Relaxed structures: AgMg(110) on Ti-ended Ti2SnC(0001) (211 MAX structure)

The metal film is strained to fit the substrate, and the learned potential PET-MAD placed it. DFT then relaxed the substrate's upper half and the film's two nearest planes, with the rest of the film rigid.

The substrate's slab alone (22 C, 22 Sn and 44 Ti atoms), relaxed in r2SCAN+rVV10:
88
Lattice="6.3122 5.4666 0 -7.8903 8.1998 0 0 0 31.9969" pbc="T T F"
Sn 0.005 1.819 5.5
Sn -1.573 4.552 5.5
Sn 1.583 4.552 5.5
Sn 4.739 4.552 5.5
Sn -6.307 7.286 5.5
Sn -3.151 7.286 5.5
Sn 0.005 7.286 5.5
Sn 3.161 7.286 5.5
Sn -4.729 10.019 5.5
Sn -1.573 10.019 5.5
Sn 1.583 10.019 5.5
Ti -3.156 3.644 7.999
Ti 0 3.644 7.999
Ti 3.156 3.644 7.999
Ti -4.734 6.378 7.999
Ti -1.578 6.378 7.999
Ti 1.578 6.378 7.999
Ti 4.734 6.378 7.999
Ti -6.312 9.111 7.999
Ti -3.156 9.111 7.999
Ti 0 9.111 7.999
Ti -1.578 11.844 7.999
C 0 0 9.098
C -1.578 2.733 9.098
C 1.578 2.733 9.098
C -3.156 5.467 9.098
C 0 5.467 9.098
C 3.156 5.467 9.098
C -4.734 8.2 9.098
C -1.578 8.2 9.098
C 1.578 8.2 9.098
C -3.156 10.933 9.098
C 0 10.933 9.098
Ti 0 1.822 10.214
Ti -1.578 4.556 10.214
Ti 1.578 4.556 10.214
Ti 4.734 4.556 10.214
Ti -6.312 7.289 10.214
Ti -3.156 7.289 10.214
Ti 0 7.289 10.214
Ti 3.156 7.289 10.214
Ti -4.734 10.022 10.214
Ti -1.578 10.022 10.214
Ti 1.578 10.022 10.214
Sn -3.156 3.644 12.525
Sn 0 3.644 12.525
Sn 3.156 3.644 12.525
Sn -4.734 6.378 12.525
Sn -1.578 6.378 12.525
Sn 1.578 6.378 12.525
Sn 4.734 6.378 12.525
Sn -6.312 9.111 12.525
Sn -3.156 9.111 12.525
Sn 0 9.111 12.525
Sn -1.578 11.844 12.525
Ti 0 1.822 14.841
Ti -1.578 4.555 14.841
Ti 1.578 4.555 14.841
Ti 4.734 4.555 14.841
Ti -6.312 7.288 14.841
Ti -3.156 7.288 14.841
Ti 0 7.288 14.841
Ti 3.156 7.288 14.841
Ti -4.734 10.022 14.841
Ti -1.578 10.022 14.841
Ti 1.578 10.022 14.841
C 0 0 15.992
C -1.578 2.733 15.992
C 1.578 2.733 15.992
C -3.156 5.466 15.992
C 0 5.466 15.992
C 3.156 5.467 15.992
C -4.734 8.2 15.992
C -1.578 8.2 15.992
C 1.578 8.2 15.992
C -3.156 10.933 15.992
C 0 10.933 15.992
Ti -3.156 3.644 17.037
Ti 0 3.644 17.037
Ti 3.156 3.644 17.037
Ti -4.734 6.378 17.037
Ti -1.578 6.378 17.037
Ti 1.578 6.378 17.037
Ti 4.734 6.378 17.037
Ti -6.312 9.111 17.037
Ti -3.156 9.111 17.037
Ti 0 9.111 17.037
Ti -1.578 11.844 17.037

The strained film alone (24 Ag and 24 Mg atoms), relaxed in r2SCAN+rVV10:
48
Lattice="6.3122 5.4666 0 -7.8903 8.1998 0 0 0 31.9969" pbc="T T F"
Mg -0.017 2.247 19.326
Mg -3.962 6.347 19.326
Mg -0.543 6.803 19.326
Mg 2.876 7.258 19.326
Mg -4.488 10.903 19.326
Mg -1.069 11.358 19.326
Ag -1.99 4.297 19.513
Ag 1.429 4.753 19.513
Ag 4.848 5.208 19.513
Ag -5.935 8.397 19.513
Ag -2.516 8.853 19.513
Ag 0.903 9.308 19.513
Ag -1.727 2.02 21.643
Ag 1.692 2.476 21.643
Ag -5.672 6.12 21.643
Ag -2.253 6.576 21.643
Ag 1.167 7.031 21.643
Ag -2.779 11.131 21.643
Mg -3.699 4.07 21.668
Mg -0.28 4.526 21.668
Mg 3.139 4.981 21.668
Mg -7.644 8.17 21.668
Mg -4.225 8.625 21.668
Mg -0.806 9.081 21.668
Mg -0.016 2.248 23.88
Ag -1.989 4.298 23.88
Ag 1.431 4.753 23.88
Ag 4.85 5.209 23.88
Mg -3.961 6.348 23.88
Mg -0.542 6.803 23.88
Mg 2.877 7.259 23.88
Ag -5.934 8.398 23.88
Ag -2.515 8.853 23.88
Ag 0.904 9.309 23.88
Mg -4.487 10.903 23.88
Mg -1.068 11.359 23.88
Ag -1.726 2.02 26.205
Ag 1.694 2.476 26.205
Mg -3.698 4.07 26.205
Mg -0.279 4.526 26.205
Mg 3.14 4.981 26.205
Ag -5.671 6.12 26.205
Ag -2.252 6.576 26.205
Ag 1.168 7.031 26.205
Mg -7.643 8.17 26.205
Mg -4.224 8.626 26.205
Mg -0.805 9.081 26.205
Ag -2.778 11.131 26.205
